Relaxed surfaces of Sb5Cr3O16 (C2/c)

Miller indices refer to the conventional cell with roughly a = 42.3 Å, b = 4.7 Å, c = 5.5 Å, beta = 89.2°. A slab's termination, or an adsorbate's site, needn't be the most stable one. Unless it was free, the lattice is the bulk crystal's, which may come from another functional.

A (10-1) slab (24 Cr, 128 O and 40 Sb atoms), relaxed in r2SCAN+U:
192
Lattice="4.6647 0 0 0 42.7546 0 0 0 25.4853" pbc="T T F"
O 0.443 9.733 7.044
O 1.889 31.111 7.044
Sb 3.458 2.987 7.211
O 2.164 6.61 7.217
Sb 3.539 24.365 7.211
O 0.167 27.988 7.217
O 2.264 1.041 7.403
O 4.275 4.744 7.377
O 0.068 22.418 7.404
O 2.722 26.122 7.377
Sb 1.142 8.1 7.626
Sb 1.19 29.478 7.626
O 0.262 12.575 8.386
O 4.065 17.909 8.4
O 2.071 33.953 8.386
O 2.933 39.286 8.4
O 2.36 14.585 8.569
O 2.232 20.234 8.564
O 4.638 35.962 8.569
O 0.102 41.61 8.564
O 0.003 2.154 8.73
O 2.368 3.883 8.747
Cr 3.357 5.717 8.7
O 4.326 7.476 8.7
O 2.329 23.531 8.729
O 4.628 25.26 8.748
Cr 3.64 27.094 8.7
O 2.67 28.853 8.7
Sb 1.273 0.322 8.788
Cr 0.966 10.909 8.765
Cr 3.303 16.133 8.844
Sb 1.06 21.7 8.788
Cr 1.366 32.286 8.765
Cr 3.694 37.51 8.844
O 2.102 9.19 8.898
O 0.23 30.568 8.898
Sb 1.108 13.681 9.73
Sb 1.224 35.058 9.73
O 0.074 15.435 9.83
Sb 3.313 18.919 9.809
O 2.259 36.812 9.83
Sb 3.685 40.296 9.809
O 4.454 20.624 9.886
O 2.545 42.002 9.886
Sb 0.965 3.422 10.05
O 0.098 5.158 9.986
O 4.327 10.193 9.965
O 2.281 17.2 10.003
Sb 1.367 24.8 10.05
O 2.234 26.536 9.986
O 2.67 31.57 9.966
O 0.051 38.576 10.004
O 2.025 11.913 10.059
O 0.307 33.29 10.059
O 2.416 6.784 10.176
Sb 3.39 8.481 10.215
O 4.58 28.161 10.177
Sb 3.607 29.859 10.215
O 1.805 1.552 10.328
O 0.528 22.929 10.329
O 4.333 13.05 11.135
O 2.664 34.427 11.136
O 0.027 18.227 11.198
O 2.305 39.605 11.198
O 1.939 14.672 11.341
Cr 0.979 16.429 11.267
O 2.409 19.782 11.32
O 0.393 36.05 11.341
Cr 1.353 37.806 11.268
O 4.588 41.16 11.321
Sb 3.357 0.609 11.395
O 4.33 2.871 11.401
O 0.154 7.901 11.414
Cr 3.407 11.299 11.369
Sb 3.64 21.987 11.395
O 2.667 24.25 11.402
O 2.179 29.278 11.414
Cr 3.59 32.676 11.37
O 1.972 4.348 11.528
Cr 1.04 6.143 11.49
O 0.36 25.725 11.528
Cr 1.292 27.52 11.491
O 2.48 9.518 11.61
O 4.517 30.895 11.611
O 4.271 15.798 12.546
O 2.727 37.175 12.546
Sb 3.389 14.041 12.556
Sb 1.071 19.12 12.633
O 0.264 20.965 12.556
Sb 3.608 35.418 12.556
Sb 1.262 40.497 12.634
O 2.069 42.342 12.556
O 4.25 5.569 12.723
O 0.18 10.643 12.676
O 2.747 26.946 12.724
O 2.152 32.02 12.676
O 2.513 12.31 12.809
O 1.918 17.384 12.762
O 4.485 33.687 12.81
O 0.415 38.761 12.762
O 2.596 1.988 12.929
Sb 3.403 3.832 12.852
O 1.938 7.155 12.939
Sb 1.056 8.911 12.929
O 4.401 23.365 12.929
Sb 3.594 25.21 12.852
O 0.394 28.532 12.939
Sb 1.276 30.289 12.929
O 0.148 13.435 13.875
O 2.185 34.812 13.875
Cr 3.373 16.81 13.994
O 4.305 18.604 13.957
Cr 3.624 38.187 13.995
O 2.693 39.982 13.957
Sb 1.307 0.966 14.09
O 4.271 8.28 14.144
Cr 1.075 11.653 14.115
O 2.486 15.052 14.071
O 1.998 20.08 14.084
Sb 1.025 22.343 14.09
O 2.726 29.657 14.144
Cr 1.258 33.031 14.116
O 4.511 36.429 14.072
O 0.335 41.458 14.084
O 0.077 3.17 14.164
Cr 3.311 6.523 14.218
O 2.256 24.547 14.165
Cr 3.685 27.9 14.218
O 2.36 4.725 14.287
O 2.001 9.903 14.349
O 4.638 26.102 14.287
O 0.331 31.28 14.35
O 2.86 0.023 15.157
O 4.137 21.401 15.156
Sb 1.057 14.471 15.27
O 0.084 16.168 15.308
Sb 1.275 35.849 15.271
O 2.248 37.546 15.309
O 4.358 11.04 15.426
Sb 3.298 19.53 15.435
O 2.639 32.417 15.427
Sb 3.699 40.908 15.436
O 4.613 5.753 15.481
O 1.994 12.76 15.519
O 2.431 17.794 15.5
O 2.384 27.13 15.482
O 0.338 34.137 15.52
O 4.567 39.172 15.5
O 2.12 2.328 15.6
O 0.211 23.706 15.6
Sb 0.98 4.034 15.676
O 2.406 7.517 15.655
Sb 1.352 25.411 15.677
O 4.591 28.894 15.656
Sb 3.44 9.271 15.755
Sb 3.557 30.649 15.756
Cr 0.971 6.82 16.641
O 4.435 13.762 16.587
Cr 1.362 28.197 16.641
O 2.563 35.139 16.587
Sb 3.392 1.253 16.697
Cr 3.299 12.043 16.72
O 0.037 19.069 16.738
Sb 3.605 22.63 16.697
Cr 3.699 33.421 16.72
O 2.296 40.447 16.738
O 1.994 15.477 16.785
Cr 1.025 17.235 16.786
O 2.335 20.798 16.756
O 0.338 36.854 16.786
Cr 1.308 38.613 16.786
O 4.662 42.176 16.755
O 4.563 2.72 16.921
O 0.027 8.368 16.916
O 2.433 24.096 16.921
O 2.305 29.745 16.917
O 1.732 5.044 17.085
O 2.594 10.377 17.099
O 0.6 26.421 17.086
O 4.403 31.754 17.1
Sb 3.475 14.852 17.86
Sb 3.522 36.23 17.86
O 2.401 0.534 18.082
O 1.943 18.208 18.109
O 4.596 21.911 18.082
O 0.39 39.586 18.108
O 4.497 16.341 18.268
Sb 1.126 19.964 18.274
O 2.5 37.719 18.268
Sb 1.206 41.342 18.274
O 2.776 13.219 18.441
O 4.222 34.596 18.441

A (401) slab (18 Cr, 96 O and 30 Sb atoms, net moment 1.4 μB), relaxed in r2SCAN+U with the first 67 atoms held:
144
Lattice="4.6647 0 0 2.3324 23.767 0 0 0 29.5412" pbc="T T F"
Sb 3.5 0.946 11.383
O 4.954 15.319 11.428
Cr 1.173 3.678 11.594
O 4.392 18.04 11.644
Sb 3.54 6.385 11.826
O 4.948 20.752 11.841
O 2.695 10.941 12.076
O 4.399 23.503 12.073
O 2.618 2.453 12.263
O 2.083 13.712 12.278
Sb 1.315 9.465 12.404
O 2.083 5.218 12.53
O 2.618 16.478 12.544
O 2.695 7.99 12.732
O 2.067 19.195 12.735
Sb 3.54 12.546 12.981
O 2.616 21.945 12.967
O 4.392 0.89 13.164
Cr 5.838 15.252 13.214
O 4.954 3.611 13.38
Sb 3.5 17.985 13.425
O 4.453 6.347 13.544
Cr 5.831 20.718 13.638
O 4.876 11.321 13.732
O 4.376 14.057 13.896
Sb 3.498 23.451 13.85
Cr 3.492 2.416 14.062
O 4.937 16.778 14.112
Sb 1.125 5.123 14.294
O 4.381 19.49 14.309
O 1.97 9.679 14.543
O 4.931 22.241 14.541
O 2.047 1.191 14.731
O 2.582 12.45 14.745
Sb 3.35 8.203 14.872
O 2.582 3.956 14.998
O 2.047 15.216 15.012
O 1.97 6.728 15.2
O 2.598 17.933 15.202
Sb 1.125 11.284 15.449
O 2.049 20.683 15.434
O 2.605 23.395 15.632
Cr 3.492 13.99 15.682
O 4.376 2.349 15.847
Sb 5.83 16.723 15.893
O 4.876 5.085 16.012
Cr 3.499 19.456 16.106
O 4.453 10.059 16.199
Sb 5.832 22.189 16.318
O 4.954 12.795 16.364
Cr 1.173 1.154 16.53
O 4.392 15.516 16.58
Sb 3.54 3.861 16.762
O 4.948 18.228 16.777
O 2.695 8.417 17.011
O 4.399 20.979 17.009
O 2.083 11.188 17.213
O 4.95 23.695 17.199
Sb 1.315 6.941 17.339
O 2.083 2.694 17.466
O 2.618 13.954 17.48
O 2.695 5.466 17.668
O 2.067 16.671 17.67
Sb 3.54 10.022 17.917
O 2.616 19.421 17.902
Cr 5.838 12.728 18.149
O 6.724 22.133 18.099
O 2.882 13.685 7.015
O 2.092 16.317 7.414
Sb 1.621 12.222 7.523
O 2.912 10.73 7.648
O 2.688 18.984 7.627
O 6.767 21.719 7.816
O 0.395 0.619 8.047
Sb 3.421 15.135 8.148
O 4.388 3.33 8.261
Cr 6.034 17.745 8.343
O 4.502 8.646 8.416
O 5.038 5.942 8.461
Sb 3.379 20.494 8.55
O 4.938 14.012 8.703
Cr 6.041 23.159 8.761
O 4.415 16.656 8.934
Sb 1.054 2.137 8.967
O 4.985 19.335 9.135
Cr 3.688 4.782 9.185
Sb 1.039 7.48 9.357
Sb 3.635 10.208 9.379
O 4.428 21.986 9.35
O 1.963 12.321 9.499
O 2.662 0.984 9.567
O 2.076 3.649 9.754
O 2.602 14.995 9.915
O 2.634 6.378 10.011
O 2.08 9.047 10.011
O 2.064 17.741 10.11
O 2.627 20.43 10.36
Sb 5.765 13.762 10.509
O 6.736 23.177 10.537
O 0.316 2.103 10.785
Cr 3.532 16.501 10.774
O 4.375 4.813 10.956
Sb 5.804 19.252 10.955
O 4.914 7.536 11.108
Cr 3.535 21.968 11.182
O 4.451 12.585 11.261
O 0.291 1.13 18.329
Sb 3.472 15.461 18.348
O 4.458 3.902 18.508
Cr 5.862 18.203 18.551
O 4.788 8.767 18.777
O 4.379 11.585 18.805
Sb 3.463 20.928 18.778
O 4.96 14.292 18.959
Cr 5.845 23.685 19
O 4.403 16.973 19.214
Sb 1.164 2.623 19.299
O 1.92 7.122 19.361
O 4.936 19.724 19.383
Sb 3.281 5.567 19.697
O 2.522 10.087 19.652
O 4.38 22.412 19.658
O 2.6 1.389 19.965
O 2.059 12.725 20.016
O 2.025 4.188 20.087
O 2.642 15.404 20.175
Sb 1.196 8.828 20.427
O 2.095 18.168 20.391
Cr 3.689 11.574 20.559
O 2.612 20.829 20.603
Sb 5.71 14.256 20.757
O 6.688 23.47 20.765
O 0.253 2.556 20.986
Cr 3.696 17 20.981
O 4.712 10.278 21.186
Sb 5.702 19.66 21.177
O 4.377 12.988 21.431
Cr 3.68 22.395 21.436
Sb 3.653 1.284 21.733
O 5.01 15.72 21.721
O 4.447 18.424 21.929
O 1.736 8.048 21.967
O 4.949 21.148 22.096
O 3.911 23.658 22.427

A (30-1) slab (24 Cr, 128 O and 40 Sb atoms), relaxed in r2SCAN+U with the first 84 atoms held:
192
Lattice="4.6647 0 0 0 45.668 0 0 0 26.982" pbc="T T F"
O 2.083 9.452 11.48
O 2.605 20.405 11.485
O 0.249 32.286 11.48
O 4.392 43.239 11.485
Sb 3.54 2.236 11.591
Sb 1.165 14.156 11.567
O 0.266 18.825 11.645
Sb 3.457 25.07 11.591
Sb 1.167 36.99 11.567
O 2.067 41.659 11.645
O 4.453 7.947 11.671
O 2.544 30.781 11.671
O 4.376 0.555 12.136
O 2.047 12.504 12.131
O 2.621 23.389 12.136
O 0.285 35.338 12.131
Sb 3.35 5.729 12.207
Cr 1.166 17.146 12.207
Sb 3.647 28.563 12.207
Cr 1.166 39.98 12.207
O 4.376 10.902 12.277
O 0.285 21.787 12.283
O 2.621 33.736 12.277
O 2.047 44.621 12.283
O 4.453 3.51 12.743
O 2.544 26.344 12.743
Sb 3.54 9.222 12.823
O 2.067 15.466 12.768
Sb 1.167 20.136 12.847
Sb 3.457 32.056 12.823
O 0.266 38.3 12.768
Sb 1.165 42.97 12.847
O 2.083 2.005 12.934
O 4.392 13.886 12.929
O 0.249 24.839 12.934
O 2.605 36.72 12.929
O 2.695 7.487 13.444
O 2.049 18.482 13.408
O 4.302 30.321 13.444
O 0.284 41.316 13.408
Cr 1.173 0.29 13.487
O 1.97 5.012 13.538
Cr 3.492 12.209 13.495
Cr 1.159 23.124 13.487
O 0.363 27.846 13.538
Cr 3.505 35.043 13.495
O 4.381 16.851 13.574
O 2.616 39.685 13.574
O 2.582 10.494 14.048
O 4.415 33.328 14.048
Sb 3.5 15.197 14.135
O 2.06 21.447 14.053
Sb 3.498 38.031 14.135
O 0.273 44.281 14.053
Sb 1.125 3.277 14.159
O 0.212 8.989 14.239
O 4.399 19.867 14.214
Sb 1.207 26.111 14.159
O 2.121 31.823 14.239
O 2.598 42.701 14.214
O 0.289 1.597 14.705
O 2.618 13.546 14.699
O 2.043 24.431 14.705
O 4.38 36.38 14.699
Sb 1.315 6.77 14.775
O 0.289 11.944 14.846
Cr 3.499 18.187 14.775
Sb 1.018 29.604 14.775
O 2.043 34.778 14.846
Cr 3.499 41.021 14.775
O 4.38 22.829 14.851
O 2.618 45.663 14.851
O 0.212 4.552 15.311
O 2.598 16.508 15.337
O 2.121 27.386 15.311
O 4.399 39.342 15.337
Sb 1.125 10.263 15.391
Sb 3.498 21.177 15.415
Sb 1.207 33.097 15.391
Sb 3.5 44.011 15.415
O 2.582 3.047 15.502
O 0.273 14.928 15.497
O 4.415 25.881 15.502
O 2.06 37.762 15.497
O 4.338 8.88 7.308
O 2.66 31.714 7.307
Sb 3.542 7.134 7.614
Sb 3.455 29.968 7.614
O 4.225 11.818 7.739
O 2.772 34.652 7.739
O 2.309 5.167 8.278
O 0.024 28.001 8.278
Cr 3.584 10.18 8.448
O 4.171 14.825 8.384
Cr 3.413 33.014 8.448
O 2.826 37.659 8.384
O 2.487 8.357 8.9
O 4.51 31.191 8.9
Sb 3.562 13.115 8.992
O 4.225 17.791 8.993
Sb 3.435 35.949 8.992
O 2.772 40.625 8.993
O 0.086 6.685 9.232
O 2.246 29.519 9.232
O 2.495 11.52 9.521
O 4.502 34.353 9.521
O 4.172 20.804 9.63
O 2.825 43.638 9.63
Cr 3.563 16.138 9.684
Cr 3.434 38.972 9.684
Sb 1.306 4.727 9.759
O 0.247 9.862 9.773
Sb 1.027 27.561 9.759
O 2.085 32.696 9.773
O 0.071 3.326 9.971
O 2.262 26.16 9.971
Sb 1.087 8.15 10.233
O 2.504 14.444 10.151
Sb 1.245 30.984 10.233
O 4.493 37.278 10.151
O 2.787 1.017 10.307
Sb 3.577 19.089 10.252
O 4.21 23.851 10.307
Sb 3.42 41.923 10.252
O 0.232 12.842 10.404
O 2.1 35.676 10.404
O 2.518 17.48 10.792
O 4.479 40.314 10.792
O 1.86 6.377 10.94
Cr 1.174 11.177 10.947
O 0.472 29.211 10.94
Cr 1.158 34.011 10.947
O 0.25 15.816 11.022
Cr 3.606 22.123 10.951
O 2.082 38.65 11.022
Cr 3.391 44.956 10.951
O 2.532 3.994 11.133
O 4.466 26.828 11.134
O 2.133 8.505 15.849
O 0.199 31.339 15.848
Cr 3.49 1.322 16.035
O 2.804 6.122 16.042
Cr 1.274 13.21 16.031
O 2.583 19.517 15.96
Cr 3.507 24.156 16.035
O 4.193 28.956 16.042
Cr 1.058 36.044 16.031
O 4.414 42.351 15.96
O 0.185 17.853 16.19
O 2.147 40.687 16.19
O 2.564 22.491 16.578
O 4.433 45.325 16.578
Sb 3.577 4.349 16.749
O 1.878 11.482 16.675
Sb 1.245 16.244 16.73
Sb 3.42 27.183 16.749
O 0.454 34.316 16.675
Sb 1.088 39.078 16.73
O 0.172 20.889 16.831
O 2.161 43.723 16.831
O 4.594 9.173 17.011
O 2.403 32.007 17.011
O 4.418 2.637 17.209
Sb 3.359 7.772 17.223
O 2.579 25.471 17.209
Sb 3.638 30.606 17.223
Cr 1.231 19.195 17.298
Cr 1.102 42.029 17.298
O 1.84 14.529 17.352
O 0.492 37.363 17.352
O 2.169 0.979 17.461
O 0.163 23.813 17.461
O 4.578 5.814 17.75
O 2.419 28.648 17.75
O 1.893 17.541 17.989
Sb 1.23 22.218 17.99
O 0.44 40.375 17.989
Sb 1.102 45.052 17.99
O 2.178 4.142 18.082
O 0.155 26.976 18.082
Cr 1.081 2.319 18.534
Cr 1.252 25.153 18.534
O 1.838 20.508 18.598
O 0.494 43.342 18.598
O 2.356 7.332 18.704
O 4.641 30.166 18.704
O 0.439 0.681 19.243
O 1.893 23.515 19.243
Sb 1.123 5.365 19.368
Sb 1.209 28.199 19.368
O 0.327 3.619 19.674
O 2.005 26.453 19.675

A (60-1) slab (18 Cr, 96 O and 30 Sb atoms, net moment 2 μB), relaxed in r2SCAN+U with the first 63 atoms held:
144
Lattice="4.6647 0 0 2.3324 27.0783 0 0 0 28.3714" pbc="T T F"
O 2.621 22.964 11.397
O 2.695 0.557 11.472
Cr 3.492 9.174 11.549
O 2.605 19.917 11.622
O 4.914 24.58 11.749
Sb 3.54 6.118 11.754
O 2.616 16.892 11.846
O 4.95 21.469 11.993
O 2.598 13.819 12.091
Sb 3.35 2.594 12.158
O 4.931 18.448 12.225
O 2.618 10.797 12.323
O 4.948 15.375 12.47
O 2.582 7.686 12.567
Sb 5.872 26.149 12.562
O 4.937 12.349 12.695
O 2.695 4.632 12.844
Cr 5.824 23.093 12.767
O 4.954 9.303 12.92
Sb 5.832 20.046 13.004
O 4.876 6.298 13.179
Cr 5.831 16.998 13.241
O 4.453 0.62 13.303
Sb 5.83 13.95 13.479
O 1.97 2.286 13.638
O 6.708 24.693 13.563
Cr 1.173 10.903 13.715
O 2.06 21.647 13.788
Sb 1.125 7.848 13.92
O 4.415 26.31 13.915
O 2.049 18.621 14.012
O 4.38 23.199 14.159
Sb 1.315 4.324 14.324
O 2.067 15.548 14.257
O 4.399 20.178 14.391
O 2.047 12.527 14.489
O 4.381 17.104 14.636
Sb 1.125 0.8 14.728
O 2.083 9.416 14.733
O 4.392 14.079 14.861
Cr 3.505 24.823 14.933
O 1.97 6.361 15.01
O 4.376 11.033 15.086
Sb 3.498 21.776 15.17
O 4.453 8.027 15.345
Cr 3.499 18.728 15.407
O 0.212 2.35 15.469
Sb 3.5 15.679 15.645
O 2.621 26.422 15.729
O 2.695 4.016 15.804
Cr 3.492 12.632 15.881
O 2.605 23.376 15.954
O 2.582 0.961 16.081
Sb 3.54 9.577 16.086
O 2.616 20.351 16.178
O 4.95 24.928 16.325
O 2.598 17.278 16.423
Sb 3.35 6.053 16.49
O 4.931 21.907 16.557
O 2.618 14.256 16.655
O 4.948 18.834 16.802
Sb 3.54 2.529 16.894
O 2.582 11.145 16.899
O 5.129 23.967 7.024
O 5.057 20.991 7.363
O 5.146 18.012 7.591
O 5.09 14.961 7.827
Sb 5.775 25.822 7.865
O 5.141 11.971 8.076
Sb 5.691 22.588 8.213
O 5.105 8.919 8.281
O 2.973 0.791 8.397
O 0.884 2.99 8.431
O 0.522 5.989 8.494
Cr 5.756 19.63 8.475
Sb 5.756 16.555 8.658
Cr 5.762 13.58 8.949
O 2.084 24.18 8.942
Sb 1.092 10.501 9.132
O 2.133 21.238 9.156
O 4.323 25.642 9.177
Cr 1.106 7.544 9.413
O 2.161 18.151 9.394
Sb 1.124 4.49 9.519
Sb 1.493 1.182 9.551
O 2.162 15.178 9.621
O 4.384 22.8 9.642
O 4.411 19.737 9.849
O 2.159 12.093 9.869
O 2.16 9.125 10.099
O 4.441 16.719 10.107
O 2.18 6.015 10.344
O 4.417 13.658 10.33
Sb 3.442 24.44 10.404
O 2.115 3.008 10.609
O 4.43 10.631 10.575
Cr 3.485 21.376 10.601
O 4.413 7.602 10.783
Sb 3.489 18.317 10.834
O 4.489 4.61 10.959
Cr 3.5 15.281 11.072
O 2.514 25.956 11.113
Sb 3.491 12.221 11.311
O 4.927 15.804 17.058
Cr 5.827 26.524 17.061
O 2.661 8.13 17.194
O 4.971 12.767 17.297
Sb 5.834 23.493 17.307
O 4.922 9.698 17.547
Cr 5.852 20.447 17.552
O 4.415 3.985 17.83
Sb 5.821 17.416 17.794
O 4.392 1.022 17.899
O 2.034 5.647 17.941
Cr 5.856 14.375 18.088
O 6.766 25.089 18.07
O 2.126 2.585 18.246
O 2.094 22.076 18.322
Sb 1.195 11.373 18.36
O 2.124 19.012 18.528
Sb 1.266 8.246 18.646
O 4.495 26.653 18.601
O 2.11 16.014 18.784
O 4.509 23.642 18.774
O 4.52 20.57 19.004
Sb 1.235 4.205 19.073
O 2.179 12.95 19.096
Cr 1.01 1.044 19.202
O 2.069 9.883 19.322
O 4.524 17.59 19.258
Sb 3.425 25.192 19.5
O 4.474 14.591 19.584
Cr 3.448 22.138 19.691
O 4.564 11.517 19.767
Sb 3.47 19.176 19.931
O 0.743 2.427 20.152
Cr 3.301 16.085 20.259
O 2.688 26.784 20.297
O 0.849 5.326 20.442
Sb 3.615 13.055 20.54
O 2.825 23.752 20.59
O 2.804 20.748 20.81
O 2.856 17.747 21.04
O 2.587 15.055 21.314
